Relaxed point defects in TiNbSbO6 (Cc)

Each is one defect in a periodic cell, named by the atoms that it adds and removes. Nearby atoms may have rearranged, and its site needn't be the most stable one. Unless it was free, the lattice is the bulk crystal's, which may come from another functional.

One interstitial Sb atom (Nb8O48Sb9Ti8, charge +5), loosely relaxed in r2SCAN:
73
Lattice="-8.0962 -2.433 -5.5504 -8.4651 -2.433 5.4961 -8.2807 7.2989 -0.0272" pbc="T T T"
O -11.756 0.259 -4.69
Nb -13.57 1.219 -4.524
Sb -16.41 3.482 -4.276
Ti -10.922 -1.324 -3.775
O -12.771 2.706 -3.557
O -9.298 -0.375 -3.276
O -17.577 2.08 -3.346
O -14.28 0.191 -3.166
O -14.287 5.016 -3.226
O -10.473 -2.631 -2.438
O -15.359 2.807 -2.41
O -7.028 0.344 -2.337
O -10.46 2.434 -2.165
O -20.108 2.155 -2.108
O -11.851 -0.243 -1.974
O -11.894 4.659 -1.99
Nb -13.526 -1.263 -1.899
Nb -5.342 1.252 -1.791
Nb -13.616 3.652 -1.813
Sb -16.6 1.399 -1.59
Sb -8.329 -1.015 -1.501
Sb -8.308 3.875 -1.503
Ti -19.352 3.662 -1.112
Ti -11.069 1.242 -1.018
Ti -11.029 6.182 -0.985
O -12.86 -2.767 -0.888
O -4.572 -0.267 -0.855
O -12.904 2.115 -0.79
O -9.364 0.436 -0.567
O -17.703 2.769 -0.599
O -17.644 -2.012 -0.457
Ti -19.294 -1.065 -0.451
O -14.414 -0.29 -0.477
O -22.66 2.236 -0.522
O -9.418 5.221 -0.502
O -6.035 2.211 -0.374
O -14.339 4.671 -0.444
O -10.422 -2.401 0.321
O -15.423 -2.834 0.37
O -7.193 -0.43 0.397
O -2.246 0.196 0.355
O -15.521 2.108 0.378
O -7.14 4.522 0.407
O -11.999 0.098 0.743
O -18.684 0.171 0.655
Nb -13.973 1.102 0.741
O -20.226 2.63 0.732
O -11.904 5.163 0.694
O -10.593 2.365 0.758
Nb -13.675 -3.774 0.931
Nb -5.48 -1.23 0.924
Sb -8.224 1.059 1.206
Sb -16.791 3.505 1.176
Sb -16.576 -1.428 1.338
Ti -11.158 -1.643 1.72
Ti -11.218 3.948 1.811
O -12.961 -2.202 1.89
O -4.705 0.314 1.888
Ti -19.48 1.281 1.928
O -12.829 2.465 1.994
O -9.719 -0.119 2.117
Sb -11.273 1.162 2.192
O -14.401 0.169 2.296
O -17.793 2.137 2.25
O -14.293 4.969 2.266
O -10.529 -2.664 3.091
O -7.245 0.329 3.106
O -15.488 2.768 3.132
O -11.99 -0.131 3.493
O -10.566 2.365 3.485
Nb -13.836 3.57 3.72
Sb -8.38 -0.943 4.194
O -13.01 2.171 4.78

One interstitial Sb atom (Nb8O48Sb9Ti8, charge +3), loosely relaxed in r2SCAN:
73
Lattice="-8.0962 -2.433 -5.5504 -8.4651 -2.433 5.4961 -8.2807 7.2989 -0.0272" pbc="T T T"
O -11.826 0.218 -4.762
Nb -13.49 1.164 -4.534
Sb -16.514 3.312 -4.345
Ti -11.008 -1.279 -3.794
O -12.831 2.73 -3.581
Ti -10.984 3.507 -3.578
O -9.455 -0.124 -3.483
O -17.606 2.068 -3.265
O -14.348 0.105 -3.194
O -14.153 5.158 -3.183
Sb -7.824 -1.3 -2.913
O -10.421 -2.507 -2.374
O -15.338 2.872 -2.38
O -7.033 0.37 -2.269
O -10.456 2.278 -2.316
O -15.392 -2.067 -2.137
O -20.145 2.233 -1.965
O -11.845 4.597 -1.954
O -11.868 -0.183 -1.914
Nb -5.422 1.216 -1.754
Nb -13.511 -1.094 -1.744
Nb -13.587 3.685 -1.724
Sb -16.529 1.563 -1.436
Sb -8.251 3.754 -1.401
Ti -19.291 3.754 -1.083
Ti -11.077 6.151 -0.969
O -12.914 -2.751 -0.862
O -4.584 -0.283 -0.798
Ti -11.004 1.313 -0.84
O -12.927 2.16 -0.807
O -17.678 -1.979 -0.653
O -9.432 0.465 -0.471
O -22.657 2.294 -0.463
O -17.684 2.907 -0.528
O -9.412 5.192 -0.539
O -6.094 2.251 -0.379
O -14.392 4.773 -0.435
O -14.343 -0.21 -0.345
Sb -8.781 -1.312 0.004
O -10.681 -2.149 0.368
O -2.217 0.17 0.428
O -15.437 2.105 0.424
O -10.588 2.707 0.397
O -7.178 4.405 0.419
O -18.789 0.012 0.49
O -15.642 -2.974 0.678
O -7.113 -0.16 0.703
O -20.148 2.67 0.811
O -11.932 5.159 0.831
Nb -13.464 -3.68 0.881
O -11.923 0.334 0.859
Nb -5.359 -1.239 1.02
Sb -17.06 -1.02 1.044
Nb -13.662 1.179 1.015
Sb -16.593 3.337 1.478
Sb -8.203 1.178 1.745
Ti -11.176 3.595 1.807
O -13.015 -2.072 1.884
O -13.015 2.798 1.935
Ti -11.235 -1.24 1.959
O -9.364 -0.559 1.956
O -4.689 0.319 1.992
O -17.742 1.919 2.246
O -14.489 5.055 2.331
O -14.418 0.283 2.434
O -10.684 -2.626 3.147
O -10.705 2.272 3.158
O -15.551 2.779 3.216
O -11.997 -0.268 3.534
Nb -13.757 3.717 3.718
Sb -8.361 -1.075 4.361
Ti -11.341 1.262 4.471
O -13.089 2.16 4.714

One interstitial Sb atom (Nb8O48Sb9Ti8, charge +4, atomic moments summing to 0.9 μB), loosely relaxed in r2SCAN:
73
Lattice="-8.0962 -2.433 -5.5504 -8.4651 -2.433 5.4961 -8.2807 7.2989 -0.0272" pbc="T T T"
O -11.819 0.228 -4.749
Nb -13.484 1.17 -4.529
Sb -16.52 3.314 -4.303
Ti -11.024 -1.294 -3.796
O -12.833 2.744 -3.584
Ti -10.979 3.515 -3.577
O -9.436 -0.168 -3.459
O -17.614 2.068 -3.256
O -14.351 0.114 -3.193
O -14.201 5.173 -3.163
Sb -7.813 -1.302 -2.908
O -10.416 -2.525 -2.388
O -15.348 2.877 -2.384
O -10.446 2.277 -2.329
O -7.032 0.348 -2.249
O -15.398 -2.069 -2.141
O -20.149 2.232 -1.967
O -11.849 4.605 -1.96
O -11.873 -0.19 -1.918
Nb -13.52 -1.091 -1.743
Nb -5.428 1.224 -1.744
Nb -13.583 3.679 -1.723
Sb -16.528 1.55 -1.434
Sb -8.248 3.803 -1.396
Ti -19.288 3.749 -1.091
Ti -11.08 6.164 -0.977
Ti -11.005 1.309 -0.858
O -12.915 -2.747 -0.842
O -4.579 -0.276 -0.796
O -12.922 2.155 -0.81
O -17.68 -1.98 -0.637
O -9.429 0.446 -0.505
O -22.66 2.291 -0.452
O -17.676 2.909 -0.526
O -9.397 5.234 -0.507
O -6.103 2.251 -0.365
O -14.399 4.764 -0.436
O -14.353 -0.207 -0.346
Sb -8.792 -1.305 0.005
O -10.634 -2.143 0.34
O -2.216 0.169 0.429
O -15.43 2.109 0.417
O -10.576 2.692 0.387
O -7.174 4.449 0.422
O -18.785 0.02 0.488
O -15.65 -2.98 0.699
O -7.142 -0.208 0.678
O -20.148 2.675 0.81
O -11.932 5.144 0.823
Nb -13.46 -3.685 0.877
O -11.924 0.325 0.855
Nb -5.346 -1.263 1.019
Nb -13.659 1.172 1.017
Sb -17.063 -1.029 1.062
Sb -16.586 3.344 1.443
Sb -8.202 1.17 1.74
Ti -11.175 3.572 1.796
O -13.002 -2.08 1.885
O -9.369 -0.56 1.933
O -13.009 2.789 1.937
Ti -11.249 -1.228 1.978
O -4.704 0.313 1.987
O -17.748 1.962 2.247
O -14.491 5.05 2.329
O -14.419 0.275 2.438
O -10.67 -2.622 3.139
O -10.69 2.264 3.155
O -15.564 2.814 3.189
O -11.991 -0.272 3.534
Nb -13.754 3.722 3.721
Sb -8.366 -1.077 4.369
Ti -11.333 1.274 4.477
O -13.094 2.154 4.708

O in place of one Ti atom (Nb8O49Sb8Ti7, charge +2), loosely relaxed in r2SCAN:
72
Lattice="-8.0962 -2.433 -5.5504 -8.4651 -2.433 5.4961 -8.2807 7.2989 -0.0272" pbc="T T T"
O -11.884 0.204 -4.776
Nb -13.711 1.255 -4.633
Sb -16.619 3.485 -4.423
Ti -10.945 -1.386 -3.655
O -12.846 2.645 -3.6
O -14.706 -0.06 -3.536
O -17.483 1.977 -3.316
O -9.391 -0.405 -3.212
O -14.326 5.017 -3.214
O -15.235 2.627 -2.415
O -10.528 -2.633 -2.335
O -7.158 0.393 -2.33
O -10.52 2.368 -2.327
O -11.997 -0.148 -2.171
O -17.049 -0.24 -2.044
O -11.918 4.673 -2.003
Nb -5.36 1.328 -1.904
Nb -13.603 -1.255 -1.847
O -20.181 2.237 -1.85
Nb -13.59 3.761 -1.788
Sb -8.36 3.861 -1.55
Sb -16.273 1.387 -1.383
Sb -8.328 -0.851 -1.228
Ti -11.165 1.172 -1.146
Ti -11.187 6.211 -0.954
O -4.716 -0.198 -0.879
O -14.574 0.126 -0.859
Ti -19.245 3.626 -0.933
O -12.91 -2.62 -0.802
O -12.795 2.264 -0.75
O -6.125 2.392 -0.599
O -17.643 2.637 -0.643
O -9.5 5.242 -0.551
O -9.581 0.486 -0.542
O -22.666 2.268 -0.509
O -14.49 4.732 -0.478
O -17.857 -2.208 -0.442
O -18.916 0.14 0.324
O -7.218 4.594 0.331
O -15.496 -2.791 0.407
O -10.527 -2.328 0.437
O -2.261 0.136 0.449
O -15.49 2.018 0.384
O -7.301 -0.064 0.529
O -11.982 0.184 0.62
O -12.066 5.332 0.679
O -9.431 2.559 0.795
O -20.254 2.682 0.764
Nb -13.735 -3.744 0.931
Nb -5.429 -1.228 0.939
Nb -13.605 1.183 0.921
Sb -16.671 -1.47 1.384
Sb -16.611 3.433 1.368
O -10.209 3.408 1.616
Ti -19.476 1.128 1.714
Ti -11.162 -1.327 1.783
Sb -8.274 1.148 1.814
O -12.972 -2.166 1.877
O -14.558 -0.001 2.036
O -4.784 0.355 1.98
O -13.152 2.561 2.033
O -17.838 2.051 2.171
O -14.474 5.022 2.269
O -9.546 -0.269 2.351
O -15.649 2.845 3.126
O -10.69 -2.496 3.206
O -7.235 0.205 3.272
O -12.124 -0.108 3.451
Nb -13.678 3.724 3.637
Sb -8.578 -1.083 4.184
O -13.151 2.141 4.751
Ti -11.431 1.049 4.884

O in place of one Ti atom (Nb8O49Sb8Ti7, charge -2), loosely relaxed in r2SCAN:
72
Lattice="-8.0962 -2.433 -5.5504 -8.4651 -2.433 5.4961 -8.2807 7.2989 -0.0272" pbc="T T T"
O -11.785 0.238 -4.683
Nb -13.475 1.158 -4.585
Sb -16.431 3.408 -4.314
Ti -10.957 -1.318 -3.746
O -12.863 2.738 -3.615
O -9.334 -0.39 -3.251
O -14.252 0.229 -3.165
O -14.299 5.076 -3.182
O -10.48 -2.626 -2.409
O -7.11 0.392 -2.351
O -15.466 2.784 -2.441
O -10.531 2.28 -2.295
O -11.832 -0.243 -1.94
O -11.94 4.588 -1.945
Nb -13.644 -1.208 -1.802
Nb -5.294 1.319 -1.829
O -20.169 2.285 -1.839
Nb -13.695 3.665 -1.817
Sb -16.721 1.273 -1.524
Sb -8.271 3.876 -1.463
Sb -8.242 -0.967 -1.4
Ti -11.142 1.197 -0.986
Ti -19.289 3.769 -0.984
O -4.713 -0.265 -0.921
Ti -11.143 6.121 -0.943
O -12.886 -2.717 -0.842
O -12.873 2.153 -0.824
O -17.726 2.733 -0.624
O -9.419 5.278 -0.569
O -17.713 -2.133 -0.453
O -9.41 0.418 -0.504
O -22.638 2.238 -0.465
O -14.329 -0.229 -0.411
O -6.097 2.24 -0.411
O -14.428 4.634 -0.434
O -7.138 4.519 0.35
O -15.472 -2.839 0.413
O -10.556 -2.224 0.383
O -7.219 -0.363 0.378
O -2.309 0.205 0.382
O -15.428 2.05 0.408
O -10.022 2.599 0.426
O -18.883 0.138 0.489
O -12.051 5.352 0.634
O -11.892 0.325 0.797
Nb -13.667 -3.736 0.928
O -20.221 2.708 0.852
Nb -5.417 -1.217 0.968
Nb -13.651 1.22 0.989
Sb -16.643 -1.472 1.319
Sb -8.466 1.029 1.297
O -10.512 3.598 1.306
Sb -16.556 3.38 1.361
O -13.034 -2.083 1.844
Ti -11.164 -1.318 1.811
Ti -19.461 1.133 1.846
O -4.737 0.355 1.929
O -13.142 2.697 1.984
O -9.355 4.216 2.021
O -17.786 2.024 2.216
O -9.508 -0.394 2.271
O -14.527 0.199 2.305
O -14.47 5.068 2.321
O -10.757 -2.591 3.145
O -15.608 2.873 3.168
O -7.246 0.326 3.264
O -12.058 -0.191 3.532
O -10.319 2.292 3.466
Nb -13.629 3.723 3.65
Sb -8.472 -1.013 4.133
Ti -11.208 1.336 4.589
O -13.063 2.141 4.68

O in place of one Ti atom (Nb8O49Sb8Ti7, charge -4), loosely relaxed in r2SCAN:
72
Lattice="-8.0962 -2.433 -5.5504 -8.4651 -2.433 5.4961 -8.2807 7.2989 -0.0272" pbc="T T T"
O -11.77 0.277 -4.664
Nb -13.477 1.189 -4.561
Sb -16.452 3.436 -4.198
Ti -10.97 -1.283 -3.695
O -12.85 2.781 -3.629
Ti -10.949 3.493 -3.589
O -17.57 2.068 -3.393
O -9.286 -0.426 -3.276
O -14.27 0.259 -3.17
O -14.235 5.155 -3.109
O -10.519 2.148 -2.476
O -15.319 2.863 -2.418
O -10.494 -2.574 -2.349
O -7.104 0.405 -2.331
O -11.868 -0.248 -1.947
O -11.854 4.583 -1.949
Nb -13.566 -1.123 -1.77
Nb -5.268 1.305 -1.808
O -20.162 2.286 -1.816
Nb -13.657 3.661 -1.788
Sb -16.903 1.29 -1.729
Sb -8.201 -1.008 -1.419
Sb -8.209 3.941 -1.409
O -4.696 -0.291 -0.891
Ti -19.308 3.771 -0.948
Ti -11.084 6.111 -0.928
O -12.908 -2.7 -0.831
Ti -11.038 1.337 -0.801
O -12.876 2.141 -0.802
O -17.719 2.765 -0.595
O -9.349 5.377 -0.565
O -17.698 -2.091 -0.483
O -9.403 0.313 -0.536
O -14.423 -0.225 -0.418
O -22.611 2.215 -0.432
O -6.061 2.236 -0.387
O -14.39 4.626 -0.385
O -10.159 2.898 -0.196
O -15.457 -2.814 0.403
O -10.54 -2.253 0.425
O -7.202 -0.4 0.382
O -18.865 0.201 0.416
O -2.353 0.208 0.43
O -7.165 4.511 0.411
O -15.412 2.062 0.492
O -11.993 5.283 0.677
O -12.02 0.136 0.762
O -20.207 2.744 0.844
Nb -13.64 -3.752 0.934
O -10.575 2.08 0.916
Nb -5.35 -1.236 0.977
Nb -13.699 1.212 0.978
Sb -16.629 -1.461 1.326
Sb -8.436 0.99 1.283
Sb -16.596 3.382 1.323
Ti -11.186 -1.315 1.811
O -13.027 -2.102 1.897
O -4.745 0.363 1.929
O -13.123 2.659 2.011
O -17.769 2.037 2.24
O -9.526 -0.366 2.262
O -14.51 0.179 2.335
O -14.429 5.106 2.356
O -10.746 -2.57 3.185
O -7.275 0.402 3.188
O -15.586 2.936 3.18
O -10.386 2.361 3.442
O -12.05 -0.186 3.558
Nb -13.632 3.73 3.649
Sb -8.42 -0.957 4.1
Ti -11.208 1.376 4.615
O -13.085 2.137 4.686

O in place of one Ti atom (Nb8O49Sb8Ti7, charge +1, atomic moments summing to 0.8 μB), loosely relaxed in r2SCAN:
72
Lattice="-8.0962 -2.433 -5.5504 -8.4651 -2.433 5.4961 -8.2807 7.2989 -0.0272" pbc="T T T"
O -11.882 0.212 -4.762
Nb -13.739 1.261 -4.612
Sb -16.699 3.478 -4.435
Ti -10.953 -1.397 -3.672
O -12.848 2.644 -3.593
O -14.67 -0.094 -3.535
O -17.559 1.964 -3.367
O -9.385 -0.401 -3.235
O -14.345 5.003 -3.213
O -15.243 2.546 -2.366
O -10.511 -2.611 -2.343
O -7.154 0.399 -2.344
O -10.513 2.364 -2.322
O -17.069 -0.323 -2.213
O -11.986 -0.161 -2.154
O -11.944 4.643 -2.017
Nb -5.36 1.337 -1.902
Nb -13.628 -1.257 -1.842
O -20.16 2.239 -1.809
Nb -13.664 3.709 -1.793
Sb -8.337 3.861 -1.567
Sb -8.324 -0.867 -1.267
Sb -16.368 1.331 -1.302
Ti -11.159 1.162 -1.13
Ti -11.217 6.169 -0.997
O -4.716 -0.204 -0.885
Ti -19.251 3.681 -0.909
O -12.924 -2.623 -0.793
O -14.503 0.06 -0.77
O -12.775 2.264 -0.748
O -9.554 0.471 -0.556
O -6.123 2.392 -0.585
O -17.631 2.822 -0.566
O -9.502 5.237 -0.586
O -22.654 2.282 -0.499
O -14.499 4.745 -0.493
O -17.852 -2.19 -0.448
O -18.922 0.158 0.339
O -15.502 -2.792 0.402
O -10.557 -2.265 0.427
O -2.266 0.103 0.445
O -15.384 2.149 0.435
O -7.24 4.592 0.359
O -7.284 -0.09 0.501
O -11.939 0.236 0.654
O -9.465 2.567 0.703
O -12.067 5.301 0.653
O -20.254 2.704 0.799
Nb -13.741 -3.744 0.942
Nb -5.411 -1.23 0.935
Nb -13.591 1.227 0.946
Sb -16.674 -1.473 1.366
Sb -16.587 3.475 1.383
O -10.246 3.391 1.531
Ti -11.175 -1.3 1.792
Ti -19.48 1.145 1.755
Sb -8.294 1.125 1.757
O -12.997 -2.145 1.879
O -4.75 0.331 1.96
O -14.548 0.05 2.075
O -13.074 2.568 2.085
O -17.811 2.048 2.162
O -9.522 -0.348 2.323
O -14.445 4.997 2.26
O -10.721 -2.518 3.194
O -7.218 0.165 3.232
O -15.632 2.862 3.161
O -12.113 -0.113 3.471
Nb -13.654 3.733 3.652
Sb -8.579 -1.075 4.16
O -13.154 2.139 4.767
Ti -11.44 1.068 4.909

O in place of one Ti atom (Nb8O49Sb8Ti7, charge -1, atomic moments summing to 0.9 μB), loosely relaxed in r2SCAN:
72
Lattice="-8.0962 -2.433 -5.5504 -8.4651 -2.433 5.4961 -8.2807 7.2989 -0.0272" pbc="T T T"
O -11.789 0.225 -4.681
Nb -13.464 1.153 -4.59
Sb -16.42 3.405 -4.304
Ti -10.972 -1.32 -3.736
O -12.841 2.734 -3.619
O -9.352 -0.39 -3.235
O -14.281 0.203 -3.202
O -14.313 5.047 -3.194
O -10.492 -2.628 -2.414
O -7.126 0.384 -2.351
O -15.45 2.761 -2.399
O -10.528 2.284 -2.303
O -11.861 -0.271 -1.978
O -11.914 4.602 -1.933
Nb -13.671 -1.228 -1.824
Nb -5.328 1.299 -1.832
O -20.11 2.241 -1.826
Nb -13.614 3.708 -1.821
Sb -8.233 3.9 -1.471
Sb -8.279 -0.942 -1.374
Sb -16.506 1.412 -1.301
Ti -11.164 1.145 -1.048
Ti -19.285 3.772 -0.98
O -12.917 -2.724 -0.866
O -4.706 -0.276 -0.912
Ti -11.118 6.159 -0.909
O -12.864 2.155 -0.823
O -17.674 2.845 -0.557
O -14.328 -0.171 -0.463
O -9.449 0.458 -0.484
O -22.624 2.223 -0.471
O -9.409 5.286 -0.55
O -17.719 -2.159 -0.447
O -6.104 2.254 -0.429
O -14.425 4.646 -0.439
O -15.465 -2.834 0.401
O -10.6 -2.214 0.372
O -7.233 -0.327 0.422
O -18.858 0.178 0.394
O -2.297 0.21 0.377
O -15.453 2.074 0.397
O -7.147 4.518 0.361
O -10.101 2.849 0.456
O -12.024 5.339 0.663
O -11.865 0.349 0.792
O -20.215 2.704 0.847
Nb -13.669 -3.755 0.918
Nb -5.412 -1.232 0.965
Nb -13.599 1.21 0.989
Sb -16.666 -1.481 1.304
Sb -8.456 0.964 1.414
Sb -16.597 3.445 1.387
O -10.545 3.603 1.426
O -13.047 -2.108 1.837
Ti -11.185 -1.357 1.842
Ti -19.43 1.114 1.783
O -4.75 0.352 1.93
O -13.149 2.736 1.939
O -9.442 4.285 2.089
O -17.778 2.037 2.214
O -9.481 -0.514 2.268
O -14.513 0.2 2.279
O -14.444 5.1 2.352
O -10.742 -2.63 3.137
O -15.588 2.873 3.147
O -7.327 0.366 3.236
O -10.405 1.988 3.219
O -12.072 -0.261 3.508
Nb -13.594 3.723 3.659
Sb -8.478 -1.048 4.157
Ti -11.207 1.292 4.516
O -13.076 2.118 4.65

O in place of one Ti atom (Nb8O49Sb8Ti7, charge -3, atomic moments summing to 0.8 μB), loosely relaxed in r2SCAN:
72
Lattice="-8.0962 -2.433 -5.5504 -8.4651 -2.433 5.4961 -8.2807 7.2989 -0.0272" pbc="T T T"
O -11.774 0.27 -4.663
Nb -13.474 1.185 -4.564
Sb -16.446 3.452 -4.173
Ti -10.966 -1.302 -3.719
O -12.845 2.77 -3.619
O -17.564 2.064 -3.404
O -9.293 -0.425 -3.265
O -14.272 0.223 -3.183
O -14.23 5.146 -3.115
O -10.533 2.111 -2.48
O -10.485 -2.577 -2.358
O -15.315 2.863 -2.417
O -7.105 0.397 -2.33
O -11.862 -0.241 -1.936
O -11.844 4.576 -1.944
Nb -13.566 -1.139 -1.774
Nb -5.279 1.302 -1.805
O -20.142 2.279 -1.812
Nb -13.662 3.664 -1.786
Sb -16.92 1.276 -1.728
Sb -8.248 -0.971 -1.418
Sb -8.206 3.97 -1.371
Ti -11.087 6.121 -0.953
O -4.689 -0.29 -0.883
Ti -11.08 1.283 -0.886
Ti -19.291 3.779 -0.949
O -12.902 -2.707 -0.835
O -12.88 2.128 -0.806
O -17.715 2.763 -0.581
O -9.341 5.412 -0.564
O -17.707 -2.097 -0.481
O -9.404 0.403 -0.515
O -14.407 -0.243 -0.419
O -22.592 2.217 -0.444
O -6.076 2.239 -0.391
O -14.393 4.643 -0.392
O -10.41 3.046 -0.187
O -15.46 -2.821 0.397
O -10.537 -2.23 0.409
O -7.194 -0.386 0.415
O -18.869 0.197 0.41
O -2.345 0.216 0.409
O -7.158 4.533 0.42
O -15.397 2.068 0.483
O -11.965 5.275 0.684
O -11.998 0.171 0.77
O -10.581 2.25 0.85
Nb -13.635 -3.755 0.936
O -20.195 2.74 0.855
Nb -5.319 -1.262 0.974
Nb -13.705 1.207 0.994
Sb -16.629 -1.464 1.328
Sb -16.596 3.36 1.328
Sb -8.317 0.956 1.377
Ti -11.184 -1.302 1.807
O -13.024 -2.096 1.89
O -4.733 0.346 1.933
Ti -19.416 1.066 1.888
O -13.092 2.644 2.008
O -9.51 -0.377 2.271
O -14.526 0.174 2.337
O -17.754 2 2.258
O -14.425 5.076 2.346
O -10.74 -2.573 3.165
O -7.279 0.363 3.19
O -15.569 2.883 3.182
O -10.406 2.345 3.42
O -12.056 -0.195 3.554
Nb -13.605 3.728 3.646
Sb -8.451 -1 4.142
Ti -11.218 1.36 4.606
O -13.084 2.127 4.692

O in place of one Nb atom (Nb7O49Sb8Ti8, charge +1), loosely relaxed in r2SCAN:
72
Lattice="-8.0962 -2.433 -5.5504 -8.4651 -2.433 5.4961 -8.2807 7.2989 -0.0272" pbc="T T T"
O -11.749 0.209 -4.716
Nb -13.464 1.071 -4.61
Sb -16.369 3.428 -4.294
Ti -10.964 -1.273 -3.6
Ti -10.937 3.395 -3.587
O -14.085 4.941 -3.636
O -12.792 2.647 -3.543
O -17.591 2.182 -3.317
O -9.369 -0.334 -3.175
O -14.316 0.155 -3.24
O -6.973 0.252 -2.359
O -15.364 2.961 -2.435
O -10.442 2.224 -2.264
O -10.493 -2.519 -2.222
O -20.336 2.312 -1.958
O -11.83 4.69 -2.006
O -11.892 -0.203 -1.945
Nb -5.253 1.188 -1.898
Nb -13.457 3.666 -1.826
Nb -13.609 -1.199 -1.748
Sb -16.58 1.544 -1.544
Sb -8.212 3.829 -1.454
Sb -8.226 -0.982 -1.391
Ti -11.056 1.214 -0.863
Ti -19.46 3.802 -0.938
O -12.877 -2.624 -0.826
O -12.9 2.185 -0.782
Ti -10.936 6.257 -0.816
O -4.414 -0.201 -0.747
O -14.31 4.904 -0.728
O -17.788 -2.027 -0.641
O -6.015 2.274 -0.489
O -17.789 2.769 -0.504
O -9.338 5.214 -0.476
O -14.404 -0.149 -0.428
O -9.402 0.367 -0.43
O -15.865 -3.173 0.333
O -15.447 2.154 0.292
O -7.102 -0.292 0.38
O -18.864 0.136 0.436
O -7.119 4.517 0.357
O -10.585 2.592 0.457
O -10.574 -2.391 0.574
O -2.132 0.049 0.672
O -11.895 5.124 0.732
O -11.981 0.273 0.778
O -20.506 2.532 0.801
Nb -5.34 -1.209 0.897
Nb -13.802 1.236 0.975
O -21.742 3.092 1.008
Sb -16.677 -1.59 1.165
Sb -16.754 3.414 1.259
Sb -8.284 0.99 1.388
Ti -11.195 -1.166 1.779
Ti -11.162 3.605 1.785
O -4.708 0.274 1.969
O -12.978 2.744 1.958
O -14.446 4.881 1.985
O -12.688 -2.115 2.159
O -9.366 -0.453 2.257
O -14.462 0.092 2.252
O -17.836 2.055 2.264
O -15.445 2.534 2.944
O -7.235 0.242 3.204
O -10.617 2.457 3.217
O -12.041 -0.078 3.53
O -10.073 -2.297 3.632
Nb -13.925 3.762 3.613
Sb -8.533 -1.036 4.081
O -15.427 4.776 4.297
Ti -11.309 1.405 4.5
O -13.138 2.311 4.707

O in place of one Nb atom (Nb7O49Sb8Ti8, charge +3), loosely relaxed in r2SCAN:
72
Lattice="-8.0962 -2.433 -5.5504 -8.4651 -2.433 5.4961 -8.2807 7.2989 -0.0272" pbc="T T T"
O -11.768 0.22 -4.721
Nb -13.515 1.068 -4.594
Sb -16.407 3.391 -4.272
O -14.064 4.95 -3.655
Ti -11 -1.225 -3.584
O -12.815 2.658 -3.574
Ti -10.995 3.414 -3.614
O -17.644 2.169 -3.285
O -9.375 -0.34 -3.179
O -14.258 0.133 -3.198
O -15.363 2.925 -2.459
O -6.948 0.259 -2.399
O -10.428 2.229 -2.299
O -10.459 -2.511 -2.166
O -20.518 2.461 -2.083
O -11.869 -0.209 -1.976
O -11.856 4.662 -2.009
Nb -5.251 1.154 -1.882
Nb -13.46 3.659 -1.818
Nb -13.566 -1.25 -1.689
Sb -16.524 1.533 -1.513
Sb -8.358 3.83 -1.458
Sb -8.201 -0.993 -1.406
Ti -19.446 3.709 -1.017
Ti -11.018 1.217 -0.91
O -12.864 2.146 -0.804
O -14.337 4.916 -0.773
Ti -10.98 6.32 -0.786
O -12.6 -2.448 -0.602
O -17.763 -1.963 -0.608
O -4.514 -0.24 -0.647
O -5.966 2.237 -0.493
O -17.733 2.788 -0.492
O -14.412 -0.141 -0.435
O -9.378 0.36 -0.42
O -9.435 5.203 -0.449
O -7.079 -0.257 0.342
O -15.441 2.223 0.295
O -15.814 -3.098 0.371
O -18.924 0.187 0.395
O -10.564 2.578 0.433
O -7.194 4.449 0.357
O -2.204 0.027 0.714
O -12.007 5.079 0.727
O -11.917 0.209 0.832
O -20.486 2.542 0.779
Nb -13.66 1.16 0.937
O -9.908 -2.579 0.982
Nb -5.437 -1.294 0.956
O -21.747 3.067 0.954
Sb -16.676 -1.547 1.211
Sb -8.263 1.018 1.348
Sb -16.74 3.376 1.275
Ti -11.168 3.595 1.742
O -15.004 4.741 1.738
O -13.075 2.786 1.915
Ti -11.075 -1.197 1.985
O -4.726 0.17 2.047
O -12.496 -2.231 2.285
O -14.382 0.129 2.28
O -17.921 2.132 2.252
O -9.32 -0.334 2.356
O -15.674 2.654 2.933
O -7.121 0.205 3.237
O -10.742 2.462 3.199
O -11.96 -0.147 3.531
Nb -13.989 3.722 3.56
O -10.027 -2.223 3.711
Sb -8.473 -0.975 4.134
O -15.356 4.834 4.317
Ti -11.294 1.392 4.521
O -13.241 2.353 4.656
